Relaxed structures: Ag3Sn with Au on 7 of 18 Ag sites and Sb on 1 of 6 Sn sites

The cell and atoms relaxed within their starting symmetry. The learned potential PET-MAD chose the sites of any additives.

The crystal (Ag11Au7SbSn5), relaxed in r2SCAN:
24
Lattice="7.1676 -0.0428 0.0675 3.2517 6.9239 -0.0128 0.6582 1.5194 9.1523" pbc="T T T"
Ag 4.614 5.019 0.319
Au 2.33 3.15 0.505
Sb 6.578 2.79 1.118
Ag 4.158 0.981 1.27
Ag 1.357 0.634 1.809
Sn 9.362 5.717 2.027
Au 6.505 5.435 2.602
Ag 4.177 3.539 2.779
Ag 8.539 3.186 3.402
Au 6.179 1.296 3.631
Sn 3.282 1.012 4.178
Ag 4.165 6.121 4.258
Ag 8.526 5.741 4.924
Sn 6.142 3.925 5.079
Au 3.278 3.648 5.59
Au 0.916 1.77 5.793
Ag 5.246 1.397 6.441
Au 6.239 6.421 6.665
Sn 3.36 6.182 7.141
Ag 8.122 4.298 7.391
Ag 5.263 3.944 7.937
Sn 2.849 2.125 8.061
Au 7.142 1.762 8.694
Ag 8.098 6.864 8.896
